Relaxed structures from a DFT study of these cases:
- bulk polar (Pca21) Hf0.5Zr0.5O2; ordered alloy, stress-free
- bulk bcc W; stress-free
- a shorted capacitor of polar (Pca21) Hf0.5Zr0.5O2 (001) between W(110) electrodes; 8 cation planes thick, ordered alloy, bcc W strained to fit the film, abrupt single-domain model

They can include metastable forms, forms that only their symmetry keeps from distorting, and reference structures, such as a clean host or a free molecule. Many lattices were held, and may come from another functional. Learned potentials proposed many of the starting structures, and made any amorphous part.

A periodic stack of film and electrode (24 Hf, 96 O, 55 W and 24 Zr atoms), relaxed in r2SCAN+rVV10 with its third lattice vector free:
199
Lattice="5.2453 0 0 0.0046 15.1053 0 -0.4921 3.717 31.7838" pbc="T T T"
Zr 2.425 7.563 0.009
Hf 5.081 10.088 0.014
Hf 5.016 15.059 0.01
O 0.666 6.634 0.568
O 3.374 11.044 0.645
O 3.34 0.972 0.698
O 0.72 1.567 0.769
O 3.362 5.999 0.75
O 0.814 11.604 0.866
O 3.994 8.637 1.047
O 1.34 8.996 1.114
O 3.953 3.558 1.183
O 1.306 4.059 1.191
O 3.98 13.636 1.178
O 1.337 14.113 1.208
Hf 0.078 7.656 2.421
Zr 2.691 10.076 2.433
Hf 0.111 2.639 2.495
Zr 2.728 4.965 2.515
Hf 0.122 12.735 2.521
Zr 2.731 15.094 2.498
O 1.839 6.699 3.106
O 4.505 0.952 3.209
O 1.874 1.682 3.201
O 4.492 5.988 3.198
O 4.471 11.034 3.172
O 1.865 11.73 3.238
O 3.757 8.665 3.637
O 3.806 3.609 3.741
O 1.155 4.02 3.743
O 1.11 9.039 3.666
O 3.798 13.698 3.736
O 1.163 14.098 3.751
Zr 2.391 2.64 5.045
Hf 5.012 4.982 5.02
Zr 2.382 7.675 4.968
Hf 5.007 10.023 4.974
Zr 2.4 12.716 5.046
Hf 5.017 15.055 5.029
O 3.235 5.953 5.65
O 3.246 0.914 5.689
O 0.615 1.659 5.713
O 0.626 6.691 5.682
O 3.259 10.987 5.679
O 0.613 11.719 5.7
O 3.964 8.635 6.217
O 1.322 9.055 6.226
O 3.958 3.615 6.273
O 1.311 4.025 6.272
O 3.966 13.679 6.276
O 1.316 14.089 6.277
Hf 0.103 2.658 7.547
Zr 2.724 5.006 7.544
Hf 0.111 7.695 7.515
Zr 2.733 10.022 7.527
Hf 0.108 12.712 7.544
Zr 2.73 15.062 7.557
O 1.877 1.695 8.188
O 4.51 5.98 8.195
O 1.873 6.732 8.184
O 4.503 11.001 8.216
O 1.885 11.754 8.177
O 4.508 16.045 8.219
O 3.804 3.623 8.792
O 1.16 4.034 8.793
O 3.809 8.641 8.777
O 1.163 9.066 8.786
O 3.808 13.679 8.796
O 1.163 14.091 8.796
Zr 2.391 2.646 10.063
Hf 5.011 4.993 10.056
Zr 2.386 7.686 10.071
Hf 5.006 10.006 10.062
Zr 2.391 12.699 10.068
Hf 5.013 15.044 10.059
O 0.603 1.669 10.711
O 3.228 5.94 10.684
O 0.607 6.713 10.725
O 3.233 10.96 10.702
O 0.599 11.737 10.704
O 3.236 16.007 10.698
O 3.95 3.612 11.314
O 1.309 4.028 11.309
O 3.952 8.629 11.329
O 1.305 9.066 11.342
O 3.955 13.669 11.316
O 1.307 14.089 11.315
Hf 0.105 2.651 12.554
Zr 2.729 5.004 12.584
Hf 0.123 7.692 12.597
Zr 2.748 10.028 12.609
Hf 0.111 12.705 12.572
Zr 2.734 15.047 12.576
O 1.877 1.693 13.183
O 4.547 5.928 13.186
O 1.914 6.763 13.192
O 4.552 10.953 13.2
O 1.914 11.796 13.159
O 4.519 16.026 13.212
O 3.821 3.586 13.849
O 1.175 4.022 13.826
O 3.816 13.658 13.837
O 1.165 14.104 13.843
O 3.846 8.616 13.874
O 1.199 9.08 13.912
Zr 2.373 2.586 15.07
Hf 4.999 4.947 15.057
Zr 2.388 7.698 15.135
Hf 5 10.019 15.122
Zr 2.35 12.748 15.093
Hf 4.98 15.05 15.08
O 3.242 5.92 15.606
O 0.592 6.72 15.644
O 3.191 10.968 15.573
O 0.584 11.773 15.621
O 3.177 15.947 15.642
O 0.565 16.765 15.736
O 3.881 3.636 16.426
O 1.28 3.926 16.351
O 3.882 8.72 16.421
O 3.915 13.643 16.39
O 1.209 14.16 16.412
O 1.242 9.005 16.561
Hf -0.039 7.558 17.536
Hf 0.058 2.677 17.574
Zr 2.638 4.985 17.575
Zr 2.7 10.193 17.56
Hf 0.113 12.745 17.579
Zr 2.767 14.888 17.664
O 4.686 10.866 17.933
O 2.067 12.123 17.887
O 0.702 5.722 18.007
O 3.279 6.863 18.027
O 4.062 16.334 18.106
O 1.424 16.418 18.482
W 0.66 5.406 20.006
W 3.144 6.871 20.047
W 4.837 10.874 20.001
W 2.076 12.354 19.984
W 1.27 2.708 20.155
W 3.592 4.066 20.186
W 4.397 13.686 20.172
W 1.476 15.052 20.17
W 4.012 16.44 20.164
W 0.193 8.21 20.31
W 2.526 9.556 20.3
W -0.274 3.392 22.338
W 2.095 4.764 22.316
W 4.478 6.118 22.344
W 1.608 7.461 22.35
W 1.122 10.307 22.344
W 3.51 11.645 22.322
W 0.649 12.979 22.303
W 3.019 14.363 22.336
W 0.179 15.758 22.344
W 3.982 8.891 22.362
W 2.571 17.105 22.352
W 3.51 4.067 24.538
W 0.644 5.445 24.535
W 3.035 6.822 24.522
W 0.174 8.21 24.524
W 2.537 9.583 24.533
W -0.315 10.951 24.538
W 2.091 12.322 24.535
W 4.481 13.687 24.533
W 1.622 15.046 24.548
W 4.005 16.422 24.58
W 1.138 17.796 24.554
W -0.302 3.432 26.731
W 2.057 4.765 26.746
W 4.456 6.151 26.725
W 1.588 7.53 26.701
W 3.969 8.905 26.738
W 0.673 12.969 26.739
W 1.138 10.282 26.763
W 3.525 11.603 26.759
W 3.047 14.334 26.766
W 0.181 15.699 26.801
W 2.559 17.101 26.778
O 4.72 18.089 28.704
W 2.927 6.854 28.833
W 0.19 8.269 28.819
W 1.747 14.983 28.903
W 3.292 4.375 28.976
W 0.508 5.657 29.018
W 2.586 9.589 29.01
W -0.345 10.818 28.984
W 2.1 12.213 29.023
W 4.553 13.562 28.965
W 1.344 17.672 29.041
W 4.113 16.119 29.128
O 1.004 13.623 30.317
O 2.782 17.995 30.459
O 0.16 7.115 30.574
O 2.759 7.989 30.55
O 0.078 17.087 30.711
Zr 1.87 6.35 31.743
Hf 4.487 8.641 31.721
Zr 1.903 16.423 31.762
